Relaxed structures from a DFT study of Cl on O's site in amorphous In-Ga oxide (In:Ga = 3:1)

They can include metastable forms and reference structures, such as a clean host or a free molecule. Learned potentials proposed many of the starting structures, and made any amorphous part.

A periodic cell (ClGa18In54O107, charge +1), relaxed in r2SCAN:
180
Lattice="13.272 0 0 0 13.272 0 0 0 13.272" pbc="T T T"
O 5.79 2.414 0.046
O 8.639 7.322 0.01
O 7.95 12.748 0.026
O 5.151 12.928 0.19
O 8.666 4.698 0.285
O 3.637 5.15 0.328
O 9.24 9.843 0.288
O 3.219 2.231 0.416
O 11.374 2.735 0.461
O 1.133 6.971 0.501
O 3.544 10.446 0.722
In 12.098 0.549 0.825
O 5.78 7.337 0.816
Ga 7.333 6.142 0.917
Ga 12.75 10.69 0.926
In 9.508 11.758 1.051
In 6.865 0.865 1.164
In 12.728 4.153 1.21
O 6.359 10.376 1.2
O 11.316 5.761 1.264
In 12.545 7.558 1.277
In 4.676 3.651 1.423
In 9.576 2.914 1.465
Ga 9.087 8.572 1.627
O 1.505 3.935 1.652
O 6.407 4.749 1.866
In 4.889 8.985 1.877
In 4.174 12.144 1.931
In 2.004 1.774 2.045
O 11.384 11.353 1.971
In 2.278 5.975 2.055
O 0.047 9.438 2.185
O 10.803 8.189 2.321
O 0.164 0.731 2.414
O 10.554 1.148 2.421
O 8.392 6.872 2.502
O 7.883 2.108 2.589
Ga 10.124 6.075 2.67
O 3.178 7.916 2.671
O 5.756 0.106 2.818
O 8.479 12.259 2.813
O 3.822 2.64 3.032
O 9.4 4.382 2.995
O 2.747 13.255 2.975
O 12.224 3.673 3.126
O 0.462 6.642 3.119
O 8.309 9.362 3.147
In 6.927 10.963 3.257
O 4.815 10.763 3.426
In 7.431 4.061 3.547
O 3.741 5.315 3.487
O 5.902 8.078 3.632
In 11.601 10.043 3.621
In 1.466 8.672 3.748
In 12.061 1.764 3.841
In 8.978 0.682 3.86
O 1.993 10.716 4.011
In 0.97 12.627 4.048
Ga 7.668 7.864 4.147
In 5.14 1.369 4.36
In 12.831 5.122 4.408
O 10.809 6.201 4.432
Ga 3.348 3.768 4.495
In 4.353 7.087 4.522
O 6.022 3.299 4.818
O 12.378 11.776 4.769
O 0.45 1.175 4.944
O 1.546 4.272 4.98
O 7.802 6.015 5.117
O 13.058 9.086 5.062
In 3.656 11.417 5.145
O 10.619 0.964 5.152
O 10.387 9.391 5.156
O 7.442 1.077 5.279
Ga 9.53 5.336 5.533
O 2.526 7.625 5.467
O 7.066 10.838 5.503
O 3.412 2.204 5.55
O 9.14 3.572 5.651
O 4.866 13.08 5.843
O 12.164 3.518 5.914
In 11.454 7.792 5.93
O 7.979 8.505 5.933
O 9.395 12.025 5.964
Ga 8.985 10.175 6.094
Ga 11.188 12.573 6.147
O 12.98 6.324 6.195
Ga 0.208 10.532 6.222
O 1.557 11.902 6.229
In 0.902 2.608 6.288
Cl 4.112 5.032 6.417
O 5.465 7.408 6.42
In 7.09 12.691 6.362
In 7.337 2.895 6.54
In 1.746 5.826 6.496
O 4.217 9.996 6.479
In 10.496 2.313 6.833
Ga 6.973 6.416 6.849
In 6.178 9.343 6.828
O 10.269 6.124 7.049
O 12.097 11.228 7.279
In 3.89 1.319 7.42
In 2.961 8.684 7.392
O 11.611 0.609 7.487
O 6.746 4.696 7.585
In 12.147 4.945 7.668
O 1.077 9.609 7.688
O 1.661 1.402 7.845
O 0.913 4.205 7.767
O 5.867 2.154 7.901
O 11.36 8.512 7.93
O 9.224 10.179 8.031
O 8.697 2.158 8.081
In 1.462 12.618 8.149
O 1.924 6.966 8.193
O 7.671 7.184 8.391
O 7.007 12.674 8.395
O 11.082 3.437 8.505
Ga 5.208 3.979 8.463
O 3.523 12.754 8.466
O 3.629 3.107 8.554
Ga 11.09 10.327 8.56
In 0.114 8.09 8.828
O 6.037 10.181 8.762
In 9.764 7.229 8.86
O 12.165 6.354 9.248
O 3.962 8.328 9.229
In 7.18 1.359 9.447
In 1.746 3.071 9.378
In 5.177 12.045 9.433
In 11.647 0.411 9.515
In 8.545 11.557 9.516
O 4.984 5.39 9.657
O 10.689 11.784 9.716
In 9.561 3.57 9.839
In 3.105 6.483 9.928
O 0.359 12.532 9.953
In 6.894 6.114 10.13
Ga 5.337 9.124 10.131
O 12.334 9.596 10.065
O 13.265 1.927 10.158
O 8.98 5.755 10.35
O 7.536 3.275 10.395
O 8.391 0.091 10.561
O 5.532 0.519 10.56
O 1.903 4.852 10.627
O 9.826 8.534 10.611
O 1.014 7.474 10.684
O 10.515 1.64 10.842
In 13.078 5.761 11.043
O 6.474 8.006 11.022
O 2.664 2.211 11.139
O 7.601 10.66 11.147
O 11.075 4.444 11.201
O 4.825 10.695 11.199
In 0.053 10.957 11.311
In 1.241 0.642 11.446
Ga 11.44 8.665 11.456
O 1.919 10.085 11.593
In 12.115 2.734 11.751
O 3.71 7.367 11.815
In 8.202 8.857 11.91
O 2.891 12.79 11.893
Ga 9.281 0.617 12.046
In 4.314 1.139 12.136
O 11.737 7.033 12.232
O 6.374 5.469 12.257
Ga 3.303 11.07 12.283
In 7.283 3.547 12.422
In 9.995 5.822 12.375
In 1.904 8.217 12.39
O 0.168 4.35 12.517
In 2.193 3.784 12.582
In 6.436 11.447 12.667
Ga 4.861 6.397 12.817
O 12.429 9.505 12.791
O 10.611 12.954 12.947
O 0.303 1.596 12.978
O 8.556 1.985 13.082
O 0.094 12.05 13.138

A periodic cell (ClGa18In54O107, charge +1), relaxed in HSE06:
180
Lattice="13.272 0 0 0 13.272 0 0 0 13.272" pbc="T T T"
O 8.618 7.319 -0.001
O 5.817 2.373 0.075
O 5.157 12.889 0.186
O 8.652 4.7 0.285
O 3.636 5.125 0.339
O 9.205 9.836 0.288
O 3.219 2.227 0.406
O 11.399 2.699 0.483
O 1.132 6.992 0.527
O 3.562 10.464 0.745
In 12.11 0.51 0.816
O 5.761 7.294 0.838
Ga 7.333 6.117 0.943
Ga 12.678 10.635 0.941
In 9.479 11.747 1.035
In 6.913 0.823 1.208
In 12.728 4.136 1.203
O 6.357 10.335 1.195
O 11.344 5.73 1.264
In 12.551 7.526 1.33
In 4.684 3.62 1.4
In 9.614 2.829 1.499
O 1.497 3.944 1.623
Ga 9.077 8.544 1.61
O 6.41 4.693 1.875
In 4.88 8.974 1.864
In 4.178 12.165 1.935
In 2 1.79 2.027
O 11.311 11.28 1.992
In 2.272 5.981 2.063
O 13.27 9.422 2.23
O 10.768 8.094 2.289
O 0.19 0.738 2.393
O 10.588 1.055 2.439
O 8.367 6.851 2.502
O 7.964 2.019 2.629
Ga 10.124 6.076 2.657
O 3.167 7.941 2.678
O 8.335 12.305 2.704
O 5.664 0.222 2.788
O 2.752 0.009 2.969
O 3.755 2.712 3.022
O 9.41 4.362 2.955
O 12.271 3.659 3.133
O 0.468 6.64 3.137
O 8.321 9.34 3.144
In 6.932 10.898 3.257
O 4.834 10.807 3.428
In 7.475 3.941 3.507
O 3.702 5.371 3.519
O 5.892 8.114 3.644
In 11.629 10.083 3.682
In 12.084 1.75 3.805
In 1.462 8.68 3.76
In 9.037 0.505 3.962
O 1.993 10.726 4.017
In 1.009 12.657 4.047
Ga 7.662 7.858 4.16
In 5.03 1.422 4.321
In 12.807 5.125 4.418
O 10.808 6.178 4.43
Ga 3.291 3.822 4.494
In 4.349 7.123 4.535
O 12.456 11.805 4.749
O 6.062 3.25 4.795
O 0.473 1.203 4.931
O 1.517 4.299 5.01
O 13.084 9.102 5.095
O 10.405 9.337 5.132
In 3.644 11.382 5.135
O 10.68 1.03 5.161
O 7.824 6.088 5.158
O 7.522 1.031 5.357
O 3.417 2.259 5.548
Ga 9.524 5.362 5.547
O 2.534 7.651 5.487
O 7.067 10.932 5.509
O 9.569 11.998 5.587
O 9.127 3.605 5.666
O 4.761 13.117 5.804
O 12.161 3.549 5.943
O 7.97 8.614 5.906
In 11.463 7.793 5.958
Ga 9.007 10.251 6.002
Ga 11.258 12.597 6.103
O 12.979 6.335 6.199
Ga 0.255 10.531 6.25
In 0.858 2.631 6.298
O 1.589 11.899 6.263
Cl 4.104 5.066 6.41
O 5.485 7.435 6.422
In 6.805 12.744 6.377
In 7.341 2.873 6.532
In 1.736 5.851 6.508
O 4.231 9.997 6.479
In 10.48 2.331 6.84
In 6.203 9.373 6.819
Ga 6.959 6.409 6.865
O 10.29 6.147 7.052
O 12.124 11.243 7.257
In 3.859 1.374 7.422
In 2.98 8.688 7.413
O 11.562 0.603 7.501
O 6.727 4.679 7.547
In 12.149 4.951 7.672
O 1.096 9.593 7.711
O 1.657 1.42 7.831
O 0.908 4.217 7.777
O 5.852 2.151 7.893
O 9.245 10.37 7.922
O 11.341 8.535 7.956
O 8.686 2.188 8.097
O 1.934 6.972 8.207
In 1.502 12.641 8.163
Ga 5.206 3.998 8.441
O 7.697 7.157 8.393
O 6.971 12.691 8.397
O 3.621 3.145 8.546
O 11.055 3.468 8.496
Ga 11.091 10.358 8.529
O 3.55 12.804 8.475
In 0.117 8.099 8.85
O 6.007 10.2 8.75
In 9.782 7.188 8.88
O 12.173 6.356 9.246
O 3.958 8.333 9.249
In 7.171 1.373 9.447
In 1.747 3.096 9.382
In 11.66 0.392 9.516
In 8.549 11.589 9.51
In 5.173 12.067 9.47
O 5.005 5.411 9.63
O 10.703 11.775 9.725
In 9.563 3.546 9.853
In 3.12 6.476 9.926
O 0.387 12.521 9.958
O 0.007 1.935 10.142
Ga 5.344 9.139 10.123
O 12.358 9.604 10.083
In 6.899 6.127 10.155
O 7.565 3.246 10.435
O 8.977 5.748 10.359
O 8.407 0.112 10.534
O 5.535 0.538 10.575
O 1.915 4.86 10.632
O 9.831 8.542 10.588
O 0.994 7.458 10.695
O 10.547 1.606 10.844
In 13.061 5.748 11.046
O 6.486 8.024 11.01
O 2.682 2.223 11.136
O 7.602 10.663 11.129
O 11.054 4.407 11.22
O 4.821 10.701 11.203
In 0.063 10.952 11.34
In 1.268 0.664 11.405
Ga 11.449 8.646 11.438
O 1.917 10.077 11.651
In 12.118 2.71 11.754
O 3.695 7.327 11.827
In 8.22 8.86 11.892
O 2.885 12.791 11.902
Ga 9.281 0.606 12.044
In 4.329 1.12 12.162
O 6.35 5.436 12.238
O 11.705 7 12.191
Ga 3.308 11.075 12.308
In 9.978 5.801 12.378
In 1.896 8.19 12.379
In 7.294 3.526 12.452
O 0.171 4.323 12.498
In 2.2 3.79 12.574
In 6.442 11.419 12.677
Ga 4.857 6.366 12.826
O 12.413 9.463 12.8
O 0.278 1.538 12.933
O 10.594 12.94 12.965
O 8.588 1.978 13.098
O 0.043 11.996 13.178
O 7.94 12.746 13.253

A periodic cell (ClGa18In54O107, charge -1), relaxed in r2SCAN:
180
Lattice="13.272 0 0 0 13.272 0 0 0 13.272" pbc="T T T"
O 3.425 2.369 0.325
O 1.004 6.779 0.292
O 5.1 13.015 0.31
O 6.048 2.387 0.414
O 11.482 2.601 0.357
O 9.029 10.014 0.352
O 3.58 5.243 0.558
In 12.268 0.532 0.732
O 5.885 7.222 0.67
O 3.376 10.322 0.664
Ga 12.708 10.666 0.847
In 9.568 11.86 0.977
In 12.678 4.127 1.123
Ga 7.339 6.125 1.121
O 11.3 5.765 1.217
O 6.122 10.562 1.153
In 9.616 2.531 1.346
In 12.512 7.517 1.262
In 6.854 0.698 1.41
In 4.76 3.684 1.448
O 1.447 3.945 1.528
O 0.526 9.291 1.464
Ga 9.237 8.631 1.572
In 2.019 1.719 1.731
In 4.949 8.889 1.776
In 4.239 11.936 1.911
In 2.21 5.961 2.034
O 11.475 11.383 1.995
O 6.393 4.807 2.104
O 10.992 8.568 2.229
O 8.598 6.888 2.32
O 0.277 0.701 2.423
O 10.693 0.96 2.373
O 3.139 7.9 2.5
O 9.348 4.174 2.582
Ga 10.105 5.812 2.64
O 8.396 12.281 2.63
O 8.059 1.875 2.691
O 2.929 0.048 2.919
O 3.65 2.713 2.994
O 5.765 13.159 3.011
O 12.242 3.681 3.087
O 0.428 6.684 3.07
O 8.218 9.281 3.053
In 6.914 10.941 3.245
O 4.787 10.54 3.448
O 5.873 7.877 3.505
In 7.538 3.88 3.599
O 3.654 5.374 3.647
In 1.409 8.71 3.582
In 12.176 1.746 3.741
In 11.302 10.354 3.807
In 9.134 0.375 3.982
O 1.983 10.711 3.988
In 1.17 12.736 4.019
Ga 7.652 7.761 4.08
In 4.703 1.257 4.199
In 12.813 5.113 4.434
O 10.821 6.067 4.356
Ga 3.207 3.806 4.464
In 4.256 7.182 4.512
O 7.942 5.937 4.623
O 6.098 2.876 4.726
O 12.642 11.88 4.721
O 12.983 9.21 4.87
O 0.52 1.225 4.986
O 1.474 4.289 4.996
O 10.784 1.059 5.121
O 10.227 9.116 5.064
In 3.694 11.209 5.159
O 9.995 11.746 5.159
O 2.415 7.78 5.343
O 7.281 11.132 5.367
Ga 9.405 5.467 5.597
O 8.029 0.826 5.691
O 3.406 2.413 5.661
O 9.085 3.639 5.668
O 4.62 13.044 5.714
In 11.569 7.784 5.816
O 7.772 8.611 5.76
Ga 8.905 10.215 5.865
O 12.184 3.598 5.993
Ga 11.427 12.675 6.015
Ga 0.348 10.589 6.08
O 13.071 6.344 6.202
O 1.728 11.955 6.208
In 0.863 2.657 6.361
In 6.614 12.787 6.399
In 7.309 2.629 6.499
In 1.908 5.829 6.53
O 4.812 7.318 6.65
O 4.462 10.056 6.646
In 10.497 2.418 6.79
O 10.261 6.275 7.012
Cl 6.626 4.96 7.127
In 6.259 8.858 7.142
O 12.25 11.33 7.185
In 3.05 8.705 7.344
O 11.587 0.688 7.445
In 3.917 1.559 7.547
Ga 4.42 5.569 7.46
O 1.146 9.642 7.544
O 5.954 1.444 7.616
O 0.962 4.244 7.817
In 12.189 5.068 7.759
O 11.475 8.558 7.825
O 9.324 10.247 7.772
O 1.789 1.52 7.917
In 1.617 12.672 8.129
O 1.942 7.067 8.234
O 8.486 2.409 8.323
O 7.531 7.664 8.338
Ga 11.212 10.38 8.395
O 7.024 12.429 8.388
O 10.966 3.591 8.474
In 9.584 7.721 8.559
O 3.623 12.888 8.574
O 3.964 3.413 8.722
In 0.203 8.169 8.838
O 6.08 9.974 8.937
O 4.83 5.847 9.327
In 11.718 0.344 9.434
In 1.876 3.287 9.432
O 12.474 6.347 9.377
O 3.817 8.586 9.362
In 5.165 11.79 9.357
In 7.018 1.142 9.482
In 9.264 4.024 9.548
In 8.601 11.47 9.461
O 10.732 11.748 9.583
In 6.967 6.404 9.841
O 12.402 9.667 9.931
O 0.417 12.655 9.899
O 9.14 6.2 10.028
Ga 5.149 4.029 10.074
O 7.193 4.341 10.125
O 0.117 2.131 10.194
In 2.961 6.866 10.158
O 8.537 0.11 10.406
O 9.76 8.903 10.426
Ga 5.259 9.075 10.363
O 10.761 1.409 10.838
O 5.791 2.399 10.81
O 2.067 5.03 10.784
O 5.742 13.123 10.844
O 1.121 7.801 10.857
O 2.78 2.337 11.092
O 7.598 10.723 11.117
O 6.435 7.919 11.188
O 10.459 4.274 11.27
In 0.061 6.092 11.303
Ga 11.361 8.794 11.289
O 4.764 10.622 11.32
In 13.242 11.089 11.263
In 1.323 0.812 11.406
In 11.95 2.909 11.537
O 1.798 10.234 11.666
O 5.265 4.842 11.845
Ga 9.348 0.661 11.937
In 8.208 8.977 11.915
O 2.94 12.918 11.896
In 4.497 1.186 12.075
O 11.663 7.182 12.143
O 3.666 7.619 12.08
In 7.093 3.496 12.232
In 9.836 5.99 12.167
Ga 3.241 11.167 12.268
O 0.034 4.332 12.367
In 6.407 11.728 12.473
In 2.201 3.847 12.628
O 11.996 9.926 12.569
O 8.736 2.242 12.72
Ga 4.744 6.338 12.793
In 1.914 8.555 12.885
O 10.647 13.018 12.933
O 8.119 5.071 13.094
O 0.695 1.649 13.182
O 8.888 7.535 13.193
O 0.118 12.121 13.16
O 7.977 12.95 13.218

A periodic cell (ClGa18In54O107, charge -1), relaxed in HSE06:
180
Lattice="13.272 0 0 0 13.272 0 0 0 13.272" pbc="T T T"
O 3.414 2.362 0.328
O 0.995 6.801 0.326
O 5.093 13.012 0.282
O 6.038 2.396 0.409
O 11.489 2.606 0.353
O 9.031 10.004 0.35
O 3.575 5.236 0.574
In 12.267 0.525 0.735
O 5.869 7.218 0.672
O 3.399 10.377 0.688
Ga 12.684 10.639 0.857
In 9.541 11.839 1.001
In 12.682 4.12 1.125
Ga 7.321 6.113 1.109
O 6.134 10.556 1.156
In 9.634 2.513 1.348
O 11.356 5.77 1.263
In 6.852 0.719 1.385
In 4.746 3.672 1.442
In 12.549 7.511 1.366
O 1.447 3.949 1.511
O 0.517 9.302 1.525
Ga 9.243 8.607 1.554
In 2.017 1.703 1.728
In 4.946 8.907 1.787
In 4.256 11.966 1.913
In 2.22 5.969 2.044
O 11.449 11.343 2.008
O 6.389 4.786 2.088
O 10.984 8.549 2.236
O 8.601 6.867 2.274
O 0.277 0.692 2.428
O 10.709 0.974 2.39
O 3.145 7.912 2.519
O 9.353 4.165 2.563
Ga 10.105 5.807 2.629
O 8.074 1.865 2.672
O 8.399 12.275 2.655
O 2.908 0.04 2.905
O 3.655 2.713 3
O 8.208 9.252 3.037
O 5.749 13.217 2.97
O 12.285 3.664 3.096
O 0.46 6.68 3.103
In 6.931 10.923 3.24
O 4.809 10.577 3.445
O 5.855 7.881 3.515
In 7.547 3.875 3.57
In 1.428 8.729 3.608
In 12.195 1.736 3.741
O 3.639 5.379 3.66
In 11.313 10.356 3.829
In 9.144 0.382 3.98
In 1.178 12.74 4.035
Ga 7.635 7.764 4.084
O 1.991 10.719 4.056
In 4.736 1.28 4.208
O 10.828 6.05 4.346
In 12.818 5.106 4.436
Ga 3.203 3.804 4.464
In 4.246 7.18 4.516
O 7.961 5.944 4.598
O 6.147 2.872 4.717
O 12.656 11.886 4.734
O 12.984 9.217 4.88
O 0.541 1.236 4.987
O 1.478 4.28 5.012
O 10.802 1.057 5.118
O 10.237 9.122 5.078
In 3.72 11.219 5.16
O 10.008 11.744 5.155
O 2.418 7.774 5.351
O 7.301 11.155 5.353
Ga 9.414 5.471 5.584
O 8.046 0.833 5.691
O 3.462 2.424 5.662
O 9.099 3.645 5.689
O 4.664 13.033 5.679
In 11.573 7.788 5.826
O 7.75 8.634 5.752
Ga 8.906 10.221 5.866
O 12.202 3.592 5.999
Ga 11.425 12.668 6.019
Ga 0.353 10.599 6.099
O 13.063 6.333 6.195
O 1.717 11.966 6.259
In 0.868 2.664 6.364
In 6.638 12.796 6.396
In 7.324 2.63 6.501
In 1.905 5.824 6.541
O 4.819 7.322 6.641
O 4.444 10.027 6.62
In 10.525 2.424 6.764
O 10.255 6.298 6.991
Cl 6.612 4.958 7.104
In 6.245 8.861 7.136
O 12.229 11.319 7.185
In 3.039 8.7 7.343
O 11.538 0.676 7.461
Ga 4.419 5.594 7.455
O 1.132 9.608 7.535
O 5.96 1.448 7.607
In 3.934 1.603 7.564
In 12.193 5.061 7.749
O 0.96 4.239 7.821
O 11.459 8.55 7.836
O 9.313 10.262 7.771
O 1.806 1.546 7.913
In 1.642 12.719 8.15
O 1.941 7.067 8.237
O 7.519 7.68 8.33
O 8.443 2.425 8.351
O 10.924 3.618 8.433
Ga 11.196 10.368 8.393
O 7.028 12.443 8.387
In 9.565 7.726 8.542
O 3.645 12.917 8.558
O 3.962 3.408 8.759
In 0.199 8.163 8.835
O 6.04 10 8.911
O 4.827 5.851 9.322
O 12.509 6.329 9.349
In 11.695 0.296 9.432
In 1.877 3.305 9.446
O 3.814 8.574 9.36
In 5.168 11.817 9.358
In 7.017 1.15 9.485
In 9.226 4.042 9.508
In 8.594 11.492 9.462
O 10.713 11.724 9.587
In 6.947 6.425 9.825
O 12.409 9.664 9.932
O 0.411 12.658 9.902
O 9.121 6.193 9.981
Ga 5.158 4.039 10.087
O 7.168 4.374 10.127
O 0.137 2.174 10.212
In 2.959 6.861 10.151
Ga 5.253 9.097 10.346
O 8.55 0.136 10.406
O 9.765 8.888 10.415
O 5.804 2.402 10.821
O 2.066 5.034 10.797
O 5.745 13.133 10.837
O 10.845 1.325 10.907
O 1.113 7.782 10.854
O 2.775 2.346 11.108
O 7.596 10.732 11.109
O 10.401 4.235 11.242
O 6.443 7.949 11.158
In 0.049 6.074 11.282
Ga 11.366 8.765 11.277
O 4.755 10.636 11.313
In 13.256 11.069 11.27
In 1.312 0.834 11.406
In 11.932 2.92 11.527
O 1.804 10.23 11.701
O 5.245 4.838 11.854
In 8.22 8.99 11.898
O 2.922 12.919 11.863
Ga 9.351 0.654 11.956
In 4.484 1.184 12.064
In 9.801 5.989 12.094
O 11.631 7.119 12.054
O 3.643 7.596 12.08
In 7.092 3.494 12.235
Ga 3.245 11.18 12.287
O 0.025 4.331 12.362
In 6.4 11.726 12.47
In 2.195 3.847 12.636
O 12.054 9.849 12.569
O 8.725 2.227 12.741
Ga 4.727 6.33 12.804
In 1.883 8.521 12.839
O 10.611 13.024 13.004
O 8.094 5.091 13.056
O 8.916 7.543 13.145
O 0.695 1.613 13.197
O 0.063 12.095 13.155
O 7.959 12.933 13.23

A periodic cell (Ga18In54O108), relaxed in r2SCAN:
180
Lattice="13.272 0 0 0 13.272 0 0 0 13.272" pbc="T T T"
O 5.877 2.413 0.053
In 2.198 8.639 0.056
O 11.422 2.615 0.227
O 8.685 4.595 0.17
O 1.028 6.824 0.22
O 7.916 12.65 0.233
O 5.074 12.928 0.23
O 3.649 5.162 0.342
O 3.373 2.29 0.419
O 9.136 9.692 0.57
In 12.221 0.547 0.656
O 3.479 10.472 0.667
Ga 7.463 6.053 0.788
Ga 12.727 10.664 0.772
O 5.948 7.276 0.897
In 12.697 4.035 1.052
In 6.787 0.828 1.165
O 11.405 5.738 1.227
In 9.536 11.683 1.177
In 9.59 2.728 1.263
In 12.596 7.5 1.312
O 1.469 3.946 1.436
O 6.23 10.44 1.356
In 4.709 3.71 1.468
O 0.514 9.325 1.541
In 1.986 1.714 1.844
O 6.505 4.713 1.82
In 2.245 5.912 1.928
O 8.754 6.805 2.024
Ga 9.266 8.584 2.01
In 5.049 8.823 2.044
O 11.527 11.293 2
In 4.23 11.977 1.984
O 3.04 8.007 2.07
O 0.209 0.636 2.402
O 10.617 1.103 2.352
O 11.07 8.46 2.443
O 7.929 1.977 2.495
Ga 10.176 5.751 2.612
O 9.474 4.106 2.863
O 5.857 13.189 2.896
O 2.904 0.022 3.003
O 3.715 2.684 3.028
O 12.341 3.644 3.048
O 0.523 6.689 3.056
O 8.73 11.993 3.075
O 3.779 5.313 3.252
O 8.123 9.17 3.329
In 6.924 11.02 3.408
In 7.488 3.962 3.482
O 4.812 10.609 3.542
In 1.531 8.65 3.631
In 9.057 0.632 3.832
In 12.126 1.729 3.763
O 5.775 7.9 3.829
In 11.548 10.182 3.75
O 1.999 10.702 3.956
In 1.053 12.65 4.022
In 4.79 1.253 4.184
In 12.886 5.076 4.415
O 10.843 6.088 4.362
Ga 7.522 7.786 4.426
Ga 3.477 3.89 4.563
O 7.88 5.969 4.64
O 5.96 3.16 4.656
In 4.413 6.725 4.747
O 12.46 11.821 4.799
O 1.568 4.287 4.879
O 13.073 9.127 4.92
O 0.453 1.133 4.978
O 10.7 1 5.125
O 10.338 9.319 5.174
In 3.644 11.297 5.213
O 7.699 1.062 5.329
O 2.592 7.695 5.279
Ga 9.416 5.454 5.536
O 3.344 2.257 5.596
O 7.117 10.915 5.647
O 9.077 3.668 5.686
O 4.77 13.052 5.715
In 11.527 7.734 5.856
O 12.27 3.536 5.954
O 3.937 5.098 5.966
O 7.926 8.498 6.103
Ga 8.973 10.214 6.09
O 9.578 11.964 6.075
In 1.082 2.599 6.219
O 13.078 6.304 6.212
Ga 0.306 10.498 6.2
O 1.652 11.886 6.233
Ga 11.291 12.606 6.156
In 7.206 2.888 6.411
In 6.841 12.86 6.402
In 1.977 5.762 6.46
O 5.128 7.488 6.708
O 4.338 10.134 6.717
In 10.549 2.394 6.76
O 10.108 6.314 6.996
In 6.253 9.326 7.083
In 3.106 8.618 7.326
O 12.237 11.237 7.301
In 3.982 1.405 7.425
O 11.621 0.659 7.484
O 1.162 9.467 7.535
O 6.053 1.566 7.593
O 1.147 4.18 7.715
O 6.62 4.591 7.65
In 12.37 4.918 7.75
Ga 5.978 6.327 7.799
O 1.832 1.476 7.882
O 11.482 8.416 7.86
O 9.249 9.906 8.02
O 8.654 2.357 8.076
In 1.593 12.692 8.139
O 2.163 6.917 8.158
O 7.149 12.562 8.419
O 11.049 3.543 8.473
In 9.33 7.685 8.485
Ga 11.219 10.197 8.47
O 3.642 12.801 8.456
O 7.182 7.516 8.597
O 4.015 3.127 8.718
In 0.245 7.976 8.761
O 6.202 10.25 8.976
Ga 5.543 3.966 9.097
In 9.198 3.999 9.277
O 3.997 8.53 9.315
In 11.657 0.121 9.419
In 7.298 1.259 9.375
In 1.998 3.258 9.403
O 12.59 6.157 9.39
O 5.171 5.795 9.5
In 8.569 11.411 9.512
In 5.251 12.112 9.473
O 10.675 11.571 9.617
O 8.927 5.96 9.922
O 12.429 9.535 9.928
O 0.409 12.568 9.905
O 0.223 2.208 10.137
O 7.007 3.342 10.181
In 3.088 6.854 10.175
Ga 5.313 9.274 10.29
O 8.713 0.134 10.397
O 9.74 8.658 10.484
O 5.711 0.53 10.63
In 7.002 6.506 10.603
O 1.225 7.789 10.643
O 2.181 5.001 10.776
O 11.169 1.047 11.135
O 2.79 2.296 11.139
O 10.168 3.933 11.148
In 0.103 10.897 11.23
In 11.95 2.938 11.336
Ga 11.397 8.656 11.253
O 7.778 10.819 11.337
O 4.836 10.86 11.275
In 1.219 0.799 11.399
In 0.26 6.143 11.353
O 6.378 8.315 11.377
O 2.894 12.911 11.735
O 1.897 10.09 11.808
Ga 9.511 0.51 11.981
In 8.321 8.984 12.041
In 4.372 1.184 12.125
In 9.982 5.746 12.104
O 11.65 7.023 12.082
O 3.704 7.605 12.131
O 6.193 5.362 12.212
In 7.325 3.468 12.288
O 13.263 4.325 12.287
Ga 3.244 11.228 12.259
In 2.179 3.765 12.595
O 8.381 6.991 12.563
O 12.064 9.749 12.568
O 8.597 1.872 12.841
In 6.402 11.431 12.766
Ga 4.838 6.457 12.955
O 0.1 12.093 13.044
O 10.585 12.803 13.109
O 0.675 1.645 13.205
